Relaxed structures: P63mc MoN(11-20) on R3m MoS2(0001)

1 cell of MoN(11-20) on 6 of MoS2(0001), with [0001] along [10-10]; the film is strained by −2.4% and −4.0% in the plane and +3.5% along its normal. The learned potential PET-MAD placed the film on the substrate, for up to three pairs of terminations. DFT then relaxed up to 6 Å on each side of the interface, with the rest of the substrate held and the rest of the film rigid, and the same atoms of each slab alone.

The interface (64 Mo, 40 N and 48 S atoms), relaxed in r2SCAN+rVV10:
152
Lattice="0 5.5037 0 -9.5327 0 0 0 0 50.4" pbc="T T F"
S -7.946 0.926 6.602
S -4.768 0.926 6.602
S -1.591 0.926 6.602
S -6.357 3.678 6.602
S -3.18 3.678 6.602
S -0.002 3.678 6.602
Mo -6.358 0.008 8.156
Mo -3.18 0.008 8.156
Mo -0.003 0.008 8.156
Mo -7.946 2.76 8.156
Mo -4.769 2.76 8.156
Mo -1.591 2.76 8.156
S -7.946 0.927 9.71
S -4.768 0.927 9.71
S -1.591 0.927 9.71
S -6.357 3.679 9.71
S -3.179 3.679 9.71
S -0.002 3.679 9.71
S -6.355 0 12.745
S -3.178 0 12.745
S 0 0 12.745
S -7.944 2.752 12.745
S -4.766 2.752 12.745
S -1.589 2.752 12.745
Mo -6.355 1.835 14.299
Mo -3.178 1.835 14.299
Mo 0 1.835 14.299
Mo -7.944 4.586 14.299
Mo -4.766 4.586 14.299
Mo -1.589 4.586 14.299
S -6.355 0 15.854
S -3.178 0 15.854
S 0 0 15.854
S -7.944 2.752 15.854
S -4.766 2.752 15.854
S -1.589 2.752 15.854
S -6.355 1.835 18.948
S -3.178 1.835 18.948
S 0 1.835 18.948
S -7.944 4.586 18.948
S -4.766 4.586 18.948
S -1.589 4.586 18.948
Mo -7.944 0.917 20.502
Mo -4.766 0.917 20.502
Mo -1.589 0.917 20.502
Mo -6.355 3.669 20.502
Mo -3.178 3.669 20.502
Mo 0 3.669 20.502
S -6.355 1.835 22.057
S -3.178 1.835 22.057
S 0 1.835 22.057
S -7.944 4.586 22.057
S -4.766 4.586 22.057
S -1.589 4.586 22.057
S -4.769 0.907 25.094
S -1.606 0.939 25.083
S -7.949 0.952 25.063
S -9.527 3.692 25.081
S -6.363 3.659 25.094
S -3.184 3.703 25.064
Mo -9.527 0.037 26.61
Mo -6.384 0.001 26.621
Mo -4.748 2.752 26.622
Mo -1.604 2.79 26.611
Mo -3.183 0.002 26.657
Mo -7.951 2.755 26.656
S -7.948 0.925 28.178
S -4.835 0.892 28.217
S -1.558 0.985 28.199
S -6.3 3.645 28.215
S -3.182 3.675 28.179
S -0.042 3.739 28.201
Mo -0.933 0.882 30.644
Mo -5.421 1.007 30.619
Mo -0.691 3.636 30.638
Mo -5.737 3.759 30.624
N -8.801 2.205 30.715
N -4.034 2.435 30.716
N -2.358 4.956 30.715
N -7.122 5.186 30.714
Mo -3.192 0.932 31.809
Mo -7.964 3.686 31.81
N -6.336 2.285 32.021
N -1.566 2.32 32.039
N -4.82 5.039 32.018
N -0.058 5.069 32.037
Mo -7.971 0.934 32.113
Mo -3.189 3.68 32.115
Mo -5.668 0.917 33.503
Mo -0.727 0.95 33.514
N -3.944 2.171 33.504
N -8.707 2.443 33.502
Mo -5.491 3.669 33.503
Mo -0.906 3.702 33.514
N -7.214 4.92 33.503
N -2.454 5.196 33.504
Mo -7.961 0.933 34.791
Mo -3.202 3.684 34.795
N -6.322 2.298 34.98
N -1.56 2.317 34.987
N -4.837 5.049 34.988
N -0.062 5.065 34.987
Mo -3.196 0.93 35.125
Mo -7.962 3.683 35.12
Mo -5.486 0.949 36.443
Mo -0.928 0.913 36.438
N -8.713 2.157 36.442
N -3.96 2.445 36.443
Mo -5.707 3.7 36.44
Mo -0.691 3.662 36.441
N -2.438 4.91 36.441
N -7.22 5.206 36.442
Mo -3.196 0.926 37.764
Mo -7.966 3.681 37.769
N -6.334 2.314 37.924
N -1.567 2.31 37.925
N -4.838 5.054 37.917
N -0.072 5.057 37.931
Mo -7.962 0.926 38.082
Mo -3.196 3.682 38.077
Mo -5.685 0.909 39.366
N -3.954 2.177 39.389
N -8.722 2.434 39.392
Mo -0.919 3.7 39.374
N -7.217 4.94 39.378
N -2.453 5.173 39.374
Mo -0.751 0.952 39.488
Mo -5.513 3.659 39.486
Mo -7.974 0.919 40.74
Mo -3.207 3.692 40.74
Mo -3.142 0.936 40.91
N -6.308 2.247 40.921
N -1.543 2.364 40.923
Mo -7.908 3.673 40.914
N -0.059 4.996 40.906
N -4.826 5.122 40.901
Mo -0.826 0.928 42.344
N -8.73 2.281 42.304
N -3.963 2.327 42.303
Mo -5.59 3.686 42.34
N -2.409 4.987 42.288
N -7.176 5.128 42.288
Mo -5.563 0.941 42.58
Mo -0.793 3.673 42.577
Mo -7.961 0.945 43.638
Mo -3.151 0.917 43.565
Mo -7.921 3.701 43.564
Mo -3.198 3.673 43.631
N -6.44 2.335 43.835
N -1.674 2.273 43.834
N -4.685 5.028 43.809
N -9.452 5.086 43.811

The strained slab of P63mc MoN(11-20) alone (40 Mo and 40 N atoms), relaxed in r2SCAN+rVV10:
80
Lattice="0 5.5037 0 -9.5327 0 0 0 0 26.88" pbc="T T F"
N -8.826 2.302 6.809
N -4.059 2.359 6.812
N -7.093 5.11 6.804
N -2.327 5.054 6.806
Mo -5.607 0.949 7.037
Mo -0.779 0.957 7.034
Mo -5.547 3.704 7.035
Mo -0.839 3.712 7.037
Mo -3.19 0.955 7.981
Mo -7.958 3.707 7.981
Mo -7.956 0.956 8.309
N -1.609 2.292 8.323
N -6.377 2.37 8.324
Mo -3.189 3.706 8.308
N -0.009 5.045 8.324
N -4.772 5.121 8.322
N -3.947 2.211 9.696
N -8.715 2.45 9.695
N -7.201 4.963 9.696
N -2.437 5.201 9.699
Mo -5.644 0.952 9.763
Mo -0.74 0.957 9.763
Mo -5.502 3.705 9.759
Mo -0.881 3.708 9.765
Mo -7.958 0.957 11.019
Mo -3.194 3.704 11.022
N -6.31 2.332 11.218
N -1.543 2.334 11.224
N -4.839 5.082 11.226
N -0.069 5.082 11.223
Mo -3.188 0.951 11.332
Mo -7.953 3.71 11.325
Mo -0.922 0.939 12.682
Mo -5.48 0.974 12.688
N -8.707 2.183 12.687
N -3.954 2.47 12.688
Mo -5.702 3.725 12.685
Mo -0.685 3.687 12.686
N -2.432 4.935 12.686
N -7.214 5.231 12.687
Mo -3.19 0.951 14.009
Mo -7.96 3.706 14.014
N -6.328 2.339 14.169
N -1.561 2.335 14.17
N -4.832 5.079 14.162
N -0.067 5.082 14.176
Mo -7.956 0.952 14.327
Mo -3.19 3.707 14.322
Mo -5.679 0.935 15.611
N -3.948 2.202 15.634
N -8.716 2.459 15.637
Mo -0.913 3.725 15.619
N -7.211 4.965 15.623
N -2.447 5.198 15.619
Mo -0.745 0.977 15.733
Mo -5.507 3.685 15.731
Mo -7.968 0.944 16.985
Mo -3.201 3.717 16.985
N -4.82 5.147 17.146
Mo -3.136 0.961 17.155
N -6.301 2.272 17.166
N -1.537 2.389 17.168
Mo -7.902 3.698 17.159
N -0.053 5.021 17.151
N -8.724 2.306 18.549
N -3.957 2.352 18.548
N -2.403 5.013 18.533
N -7.17 5.153 18.532
Mo -0.82 0.953 18.589
Mo -5.584 3.712 18.585
Mo -5.557 0.966 18.825
Mo -0.787 3.698 18.822
Mo -3.145 0.942 19.81
Mo -7.915 3.726 19.809
Mo -7.955 0.97 19.883
Mo -3.192 3.698 19.876
N -1.668 2.298 20.079
N -6.434 2.36 20.08
N -9.446 5.112 20.056
N -4.679 5.053 20.054

The interface (64 Mo, 40 N and 48 S atoms), relaxed in r2SCAN+rVV10:
152
Lattice="0 5.5037 0 -9.5327 0 0 0 0 50.4" pbc="T T F"
S -7.946 0.926 6.6
S -4.768 0.926 6.6
S -1.591 0.926 6.6
S -6.357 3.678 6.6
S -3.18 3.678 6.6
S -0.002 3.678 6.6
Mo -6.358 0.008 8.154
Mo -3.18 0.008 8.154
Mo -0.003 0.008 8.154
Mo -7.946 2.76 8.154
Mo -4.769 2.76 8.154
Mo -1.591 2.76 8.154
S -7.946 0.927 9.708
S -4.768 0.927 9.708
S -1.591 0.927 9.708
S -6.357 3.679 9.708
S -3.179 3.679 9.708
S -0.002 3.679 9.708
S -6.355 0 12.743
S -3.178 0 12.743
S 0 0 12.743
S -7.944 2.752 12.743
S -4.766 2.752 12.743
S -1.589 2.752 12.743
Mo -6.355 1.835 14.297
Mo -3.178 1.835 14.297
Mo 0 1.835 14.297
Mo -7.944 4.586 14.297
Mo -4.766 4.586 14.297
Mo -1.589 4.586 14.297
S -6.355 0 15.852
S -3.178 0 15.852
S 0 0 15.852
S -7.944 2.752 15.852
S -4.766 2.752 15.852
S -1.589 2.752 15.852
S -6.355 1.835 18.946
S -3.178 1.835 18.946
S 0 1.835 18.946
S -7.944 4.586 18.946
S -4.766 4.586 18.946
S -1.589 4.586 18.946
Mo -7.944 0.917 20.5
Mo -4.766 0.917 20.5
Mo -1.589 0.917 20.5
Mo -6.355 3.669 20.5
Mo -3.178 3.669 20.5
Mo 0 3.669 20.5
S -6.355 1.835 22.055
S -3.178 1.835 22.055
S 0 1.835 22.055
S -7.944 4.586 22.055
S -4.766 4.586 22.055
S -1.589 4.586 22.055
S -8.005 0.938 25.114
S -4.87 0.94 25.118
S -1.665 0.967 25.06
S -6.447 3.712 25.107
S -3.261 3.713 25.068
S -0.065 3.676 25.112
Mo -3.238 0.04 26.621
Mo -0.09 0.036 26.621
Mo -4.85 2.807 26.626
Mo -1.692 2.783 26.635
Mo -6.451 0.011 26.703
Mo -8.003 2.757 26.677
S -8.1 0.899 28.248
S -4.816 0.978 28.233
S -1.655 0.975 28.176
S -6.403 3.658 28.23
S -0.072 3.69 28.215
S -3.297 3.757 28.206
Mo -4.383 0.937 30.607
Mo -0.03 3.721 30.617
Mo -9.235 0.992 30.746
N -2.985 2.28 30.747
N -7.804 2.41 30.797
Mo -4.623 3.714 30.769
N -6.093 5.124 30.808
N -1.392 5.089 30.75
Mo -7.059 0.94 32.003
Mo -2.211 3.631 32.039
Mo -6.84 3.689 32.037
Mo -2.169 0.877 32.088
N -5.336 2.133 32.057
N -0.568 2.306 32.112
N -8.57 4.887 32.052
N -3.808 5.068 32.127
Mo -9.279 0.891 33.403
Mo -4.641 3.647 33.419
N -7.69 2.277 33.575
N -2.949 2.317 33.562
N -1.419 5.045 33.569
N -6.217 5.057 33.577
Mo -4.559 0.912 33.695
Mo -9.336 3.655 33.694
Mo -2.292 0.898 35.021
N -0.545 2.134 35.023
N -5.321 2.397 35.044
Mo -2.072 3.649 35.028
Mo -7.033 3.651 35.035
N -3.821 4.885 35.023
N -8.583 5.148 35.044
Mo -6.877 0.901 35.064
Mo -4.566 0.897 36.333
Mo -9.337 3.652 36.338
N -7.705 2.285 36.493
N -2.937 2.281 36.494
N -6.208 5.024 36.486
N -1.443 5.028 36.5
Mo -4.567 3.653 36.647
Mo -9.332 0.897 36.651
Mo -7.064 0.884 37.972
Mo -2.09 0.92 37.977
N -5.317 2.128 37.976
N -0.564 2.416 37.978
Mo -6.828 3.632 37.976
Mo -2.312 3.671 37.975
N -8.575 4.881 37.976
N -3.824 5.177 37.977
Mo -9.34 0.897 39.321
Mo -4.573 3.652 39.327
N -7.7 2.281 39.446
N -6.211 5.034 39.447
N -1.446 5.021 39.448
N -2.937 2.276 39.452
Mo -4.572 0.899 39.624
Mo -9.337 3.651 39.623
Mo -6.876 0.915 40.902
Mo -2.274 0.886 40.902
Mo -2.107 3.637 40.907
Mo -7.038 3.665 40.903
N -0.551 2.148 40.958
N -5.317 2.403 40.958
N -3.828 4.901 40.961
N -8.595 5.153 40.956
Mo -4.573 0.901 42.322
Mo -9.342 3.651 42.319
N -7.747 2.239 42.353
N -2.979 2.311 42.355
N -6.169 4.99 42.353
N -1.402 5.067 42.353
Mo -9.339 0.9 42.682
Mo -4.572 3.652 42.681
Mo -6.931 0.874 43.642
Mo -2.207 0.931 43.645
Mo -6.977 3.628 43.64
Mo -2.17 3.684 43.641
N -5.446 2.219 43.863
N -0.677 2.329 43.861
N -8.466 4.972 43.858
N -3.701 5.083 43.858

The strained slab of P63mc MoN(11-20) alone (40 Mo and 40 N atoms), relaxed in r2SCAN+rVV10:
80
Lattice="0 5.5037 0 -9.5327 0 0 0 0 26.88" pbc="T T F"
N -7.897 2.339 6.829
N -3.129 2.315 6.828
N -6.177 5.066 6.836
N -1.412 5.092 6.835
Mo -4.58 0.965 6.981
Mo -9.358 3.688 6.981
Mo -9.484 0.938 7.094
Mo -4.721 3.715 7.093
Mo -7.04 0.949 8.019
Mo -2.269 3.701 8.019
Mo -2.253 0.945 8.322
Mo -7.016 3.706 8.32
N -8.63 5.05 8.343
N -3.864 5.1 8.344
N -5.432 2.226 8.352
N -0.667 2.421 8.355
Mo -9.448 0.941 9.698
N -7.798 2.259 9.737
N -3.033 2.393 9.739
Mo -4.688 3.71 9.699
N -1.518 5.005 9.725
N -6.285 5.152 9.724
Mo -4.64 0.966 9.904
Mo -9.407 3.684 9.903
Mo -2.322 0.946 11.134
Mo -7.088 3.705 11.128
N -3.883 4.953 11.249
Mo -6.937 0.954 11.293
N -0.617 2.208 11.258
N -5.385 2.439 11.258
Mo -2.161 3.698 11.291
N -8.653 5.197 11.251
Mo -4.638 0.946 12.549
Mo -9.408 3.701 12.554
N -7.776 2.334 12.709
N -3.009 2.33 12.711
N -6.28 5.074 12.702
N -1.514 5.077 12.716
Mo -9.404 0.946 12.867
Mo -4.638 3.702 12.863
Mo -7.136 0.933 14.188
Mo -2.162 0.969 14.194
N -5.388 2.177 14.193
N -0.635 2.465 14.194
Mo -6.899 3.682 14.192
Mo -2.383 3.72 14.191
N -8.646 4.93 14.192
N -3.896 5.226 14.193
Mo -9.412 0.946 15.537
Mo -4.645 3.701 15.543
N -7.771 2.33 15.662
N -3.009 2.325 15.668
N -6.282 5.083 15.663
N -1.518 5.07 15.664
Mo -4.643 0.948 15.84
Mo -9.409 3.7 15.839
Mo -2.346 0.935 17.118
Mo -6.948 0.964 17.119
Mo -7.109 3.714 17.119
Mo -2.178 3.686 17.124
N -0.622 2.197 17.174
N -5.388 2.452 17.174
N -3.899 4.951 17.178
N -8.666 5.202 17.172
Mo -4.645 0.95 18.538
Mo -9.414 3.7 18.536
N -7.818 2.288 18.57
N -3.05 2.36 18.572
N -6.24 5.039 18.569
N -1.473 5.116 18.569
Mo -9.411 0.95 18.898
Mo -4.644 3.701 18.897
Mo -7.003 0.923 19.858
Mo -2.279 0.98 19.861
Mo -7.049 3.677 19.856
Mo -2.242 3.733 19.857
N -5.517 2.268 20.079
N -0.749 2.378 20.077
N -8.537 5.021 20.075
N -3.772 5.132 20.074

The interface (64 Mo, 40 N and 48 S atoms), relaxed in r2SCAN+rVV10:
152
Lattice="0 5.5037 0 -9.5327 0 0 0 0 51.84" pbc="T T F"
S -7.946 0.926 6.715
S -4.768 0.926 6.715
S -1.591 0.926 6.715
S -6.357 3.678 6.715
S -3.18 3.678 6.715
S -0.002 3.678 6.715
Mo -6.358 0.008 8.269
Mo -3.18 0.008 8.269
Mo -0.003 0.008 8.269
Mo -7.946 2.76 8.269
Mo -4.769 2.76 8.269
Mo -1.591 2.76 8.269
S -7.946 0.927 9.823
S -4.768 0.927 9.823
S -1.591 0.927 9.823
S -6.357 3.679 9.823
S -3.179 3.679 9.823
S -0.002 3.679 9.823
S -6.355 0 12.858
S -3.178 0 12.858
S 0 0 12.858
S -7.944 2.752 12.858
S -4.766 2.752 12.858
S -1.589 2.752 12.858
Mo -6.355 1.835 14.412
Mo -3.178 1.835 14.412
Mo 0 1.835 14.412
Mo -7.944 4.586 14.412
Mo -4.766 4.586 14.412
Mo -1.589 4.586 14.412
S -6.355 0 15.968
S -3.178 0 15.968
S 0 0 15.968
S -7.944 2.752 15.968
S -4.766 2.752 15.968
S -1.589 2.752 15.968
S -6.355 1.835 19.061
S -3.178 1.835 19.061
S 0 1.835 19.061
S -7.944 4.586 19.061
S -4.766 4.586 19.061
S -1.589 4.586 19.061
Mo -7.944 0.917 20.615
Mo -4.766 0.917 20.615
Mo -1.589 0.917 20.615
Mo -6.355 3.669 20.615
Mo -3.178 3.669 20.615
Mo 0 3.669 20.615
S -6.355 1.835 22.17
S -3.178 1.835 22.17
S 0 1.835 22.17
S -7.944 4.586 22.17
S -4.766 4.586 22.17
S -1.589 4.586 22.17
S -7.975 0.905 25.191
S -4.772 0.892 25.203
S -1.588 0.904 25.209
S -6.361 3.644 25.197
S -3.156 3.655 25.188
S -0.007 3.656 25.211
Mo -4.749 2.741 26.733
Mo -6.388 5.487 26.734
Mo -7.951 2.726 26.755
Mo -1.587 2.734 26.766
Mo -3.175 5.477 26.751
Mo -0.01 5.487 26.768
S -7.962 0.912 28.305
S -4.815 0.878 28.31
S -1.605 0.894 28.333
S -9.526 3.646 28.333
S -6.32 3.629 28.308
S -3.172 3.665 28.296
Mo -5.314 1.023 30.681
Mo -5.722 3.771 30.729
N -3.991 2.474 30.866
N -7.092 5.221 30.862
Mo -3.241 1.02 32.15
N -6.365 2.236 32.073
Mo -7.842 3.774 32.089
N -4.743 5.041 32.082
N -0.002 4.986 32.246
Mo -8.023 0.939 32.281
N -1.595 2.33 32.271
Mo -3.137 3.686 32.29
Mo -0.734 0.971 33.382
Mo -5.581 3.697 33.435
N -8.693 2.393 33.609
N -7.18 5.033 33.647
N -2.416 5.163 33.613
Mo -5.564 0.956 33.651
N -3.947 2.333 33.652
Mo -0.832 3.723 33.716
Mo -7.902 0.966 35.043
Mo -3.285 0.952 35.11
N -1.556 2.195 35.078
N -6.328 2.447 35.058
Mo -8.04 3.718 35.125
Mo -3.092 3.715 35.062
N -4.819 4.96 35.052
N -0.059 5.209 35.082
Mo -5.572 0.957 36.352
Mo -0.808 3.709 36.378
N -8.706 2.345 36.544
N -3.939 2.342 36.545
N -7.21 5.085 36.536
N -2.444 5.089 36.551
Mo -0.801 0.958 36.702
Mo -5.568 3.713 36.697
Mo -8.066 0.945 38.023
Mo -3.092 0.98 38.028
N -6.318 2.189 38.027
N -1.565 2.477 38.028
Mo -7.829 3.693 38.026
Mo -3.313 3.732 38.025
N -0.043 4.941 38.026
N -4.825 5.237 38.027
Mo -0.801 0.958 39.349
Mo -5.572 3.712 39.354
N -8.705 2.342 39.51
N -3.939 2.345 39.509
N -7.211 5.089 39.516
N -2.443 5.085 39.502
Mo -5.567 0.958 39.667
Mo -0.802 3.713 39.662
Mo -3.261 0.938 40.974
Mo -7.886 0.987 40.983
N -1.546 2.197 40.984
N -6.33 2.46 40.979
Mo -8.07 3.719 40.983
Mo -3.072 3.708 40.982
N -4.813 4.967 40.982
N -0.065 5.228 40.983
Mo -0.807 3.713 42.315
Mo -5.573 0.963 42.381
N -3.961 2.359 42.414
N -7.182 5.067 42.42
N -8.733 2.335 42.495
Mo -5.572 3.711 42.51
N -2.409 5.098 42.491
Mo -0.8 0.962 42.73
Mo -7.937 0.878 43.81
Mo -3.211 1.047 43.811
N -1.628 2.41 43.801
N -9.516 5.012 43.802
N -6.371 2.298 43.881
Mo -3.253 3.653 43.853
Mo -7.892 3.777 43.862
N -4.774 5.121 43.877
Mo -5.585 3.725 45.125
Mo -5.551 0.969 45.183
N -4.031 2.335 45.301
N -7.114 5.102 45.303

The strained slab of P63mc MoN(11-20) alone (40 Mo and 40 N atoms), relaxed in r2SCAN+rVV10:
80
Lattice="0 5.5037 0 -9.5327 0 0 0 0 28" pbc="T T F"
N -3.986 2.383 6.724
Mo -5.33 0.999 6.79
Mo -5.666 3.789 6.827
N -7.107 5.152 6.767
N -6.407 2.225 8.04
Mo -7.867 3.753 8.059
N -4.734 5.05 8.111
Mo -8.033 0.918 8.235
Mo -3.204 1 8.172
Mo -3.198 3.649 8.2
N -0.014 4.976 8.224
N -1.601 2.329 8.264
Mo -0.74 0.944 9.376
Mo -5.604 3.671 9.43
Mo -5.575 0.938 9.591
N -3.961 2.329 9.626
N -8.695 2.368 9.573
N -7.19 5.016 9.614
N -2.405 5.104 9.566
Mo -0.809 3.695 9.715
Mo -7.902 0.938 11.007
N -6.338 2.426 11.036
Mo -3.084 3.693 11.024
N -4.824 4.933 11.015
Mo -3.293 0.926 11.066
N -1.557 2.175 11.058
Mo -8.054 3.693 11.088
N -0.066 5.192 11.064
Mo -5.571 0.933 12.334
Mo -0.823 3.687 12.359
N -8.71 2.324 12.515
N -3.942 2.32 12.516
N -7.213 5.063 12.508
N -2.448 5.067 12.522
Mo -0.805 0.936 12.673
Mo -5.572 3.691 12.668
Mo -8.069 0.923 13.994
Mo -3.095 0.958 13.999
N -6.322 2.167 13.998
N -1.569 2.455 13.999
Mo -7.833 3.671 13.998
Mo -3.317 3.71 13.997
N -0.047 4.919 13.998
N -4.829 5.216 13.998
Mo -0.805 0.936 15.32
Mo -5.575 3.691 15.325
N -8.709 2.32 15.482
N -3.943 2.324 15.48
N -7.214 5.067 15.488
N -2.447 5.063 15.473
Mo -5.571 0.936 15.638
Mo -0.805 3.691 15.634
Mo -3.265 0.916 16.946
Mo -7.89 0.965 16.954
N -1.549 2.175 16.956
N -6.333 2.438 16.95
Mo -8.074 3.697 16.954
Mo -3.075 3.686 16.954
N -4.817 4.945 16.953
N -0.069 5.206 16.955
Mo -0.811 3.691 18.286
Mo -5.577 0.941 18.352
N -3.965 2.337 18.386
N -7.185 5.045 18.392
N -8.736 2.313 18.467
Mo -5.575 3.689 18.481
N -2.413 5.076 18.463
Mo -0.803 0.94 18.701
Mo -7.941 0.856 19.781
Mo -3.215 1.025 19.782
N -1.631 2.388 19.773
Mo -3.257 3.631 19.825
Mo -7.896 3.755 19.833
N -9.52 4.99 19.773
N -4.777 5.099 19.849
N -6.375 2.276 19.853
Mo -5.589 3.703 21.096
Mo -5.555 0.948 21.154
N -4.035 2.313 21.273
N -7.118 5.08 21.274
